Relaxed surfaces of SnN7Sc7 (P4/mmm)

Miller indices refer to the conventional cell with roughly a = 3.1 Å, c = 18.5 Å. A slab's termination, or an adsorbate's site, needn't be the most stable one. Unless it was free, the lattice is the bulk crystal's, which may come from another functional.

A (001) slab (7 N, 7 Sc and 1 Sn atoms), relaxed in PBEsol with the first 8 atoms held:
15
Lattice="3.1535 0 0 0 3.1535 0 0 0 30.787" pbc="T T F"
N 0 0 11.883
Sc 1.577 1.577 11.905
Sc 0 0 14.123
N 1.577 1.577 14.123
Sc 1.577 1.577 16.342
N 0 0 16.364
Sc 0 0 18.562
N 1.577 1.577 18.615
N 0 0 7.477
Sc 1.577 1.577 7.489
Sc 0 0 9.659
N 1.577 1.577 9.654
Sc 1.577 1.577 20.748
N 0 0 20.814
Sn 0 0 23.079

A (001) slab (28 N, 28 Sc and 4 Sn atoms), relaxed in PBEsol:
60
Lattice="3.1535 0 0 0 12.6141 0 0 0 33.3273" pbc="T T F"
Sn 0 9.496 7.74
Sn 0 12.578 7.74
N 0 0.007 9.962
Sc 1.577 1.668 10.025
N 0 3.168 10.021
Sc 1.577 4.73 10.049
N 0 6.292 10.021
Sc 1.577 7.793 10.025
N 0 9.454 9.962
Sc 1.577 11.037 10.053
Sc 0 0.013 12.214
N 1.577 1.574 12.17
Sc 0 3.163 12.234
N 1.577 4.73 12.197
Sc 0 6.298 12.234
N 1.577 7.887 12.17
Sc 0 9.448 12.214
N 1.577 11.037 12.168
N 0 0.002 14.414
Sc 1.577 1.578 14.445
N 0 3.153 14.435
N 0 6.307 14.435
Sc 1.577 7.883 14.445
N 0 9.459 14.414
Sc 1.577 11.037 14.431
Sc 1.577 4.73 14.457
Sc 0 0 16.655
N 1.577 1.577 16.664
Sc 0 3.154 16.672
N 1.577 4.73 16.675
Sc 0 6.307 16.672
N 1.577 7.884 16.664
Sc 0 9.461 16.655
N 1.577 11.037 16.653
N 0 0 18.892
Sc 1.577 1.576 18.883
N 0 3.152 18.913
Sc 1.577 4.73 18.897
N 0 6.309 18.913
Sc 1.577 7.885 18.883
N 0 9.46 18.892
Sc 1.577 11.037 18.871
Sc 0 3.141 21.113
Sc 0 6.32 21.113
Sc 0 9.47 21.094
N 1.577 11.037 21.13
Sc 0 12.605 21.094
N 1.577 1.58 21.157
N 1.577 4.73 21.159
N 1.577 7.881 21.157
Sc 1.577 1.486 23.302
Sc 1.577 4.73 23.275
Sc 1.577 7.975 23.302
N 0 9.475 23.306
Sc 1.577 11.037 23.279
N 0 12.599 23.306
N 0 3.147 23.365
N 0 6.314 23.365
Sn 0 3.189 25.587
Sn 0 6.271 25.587
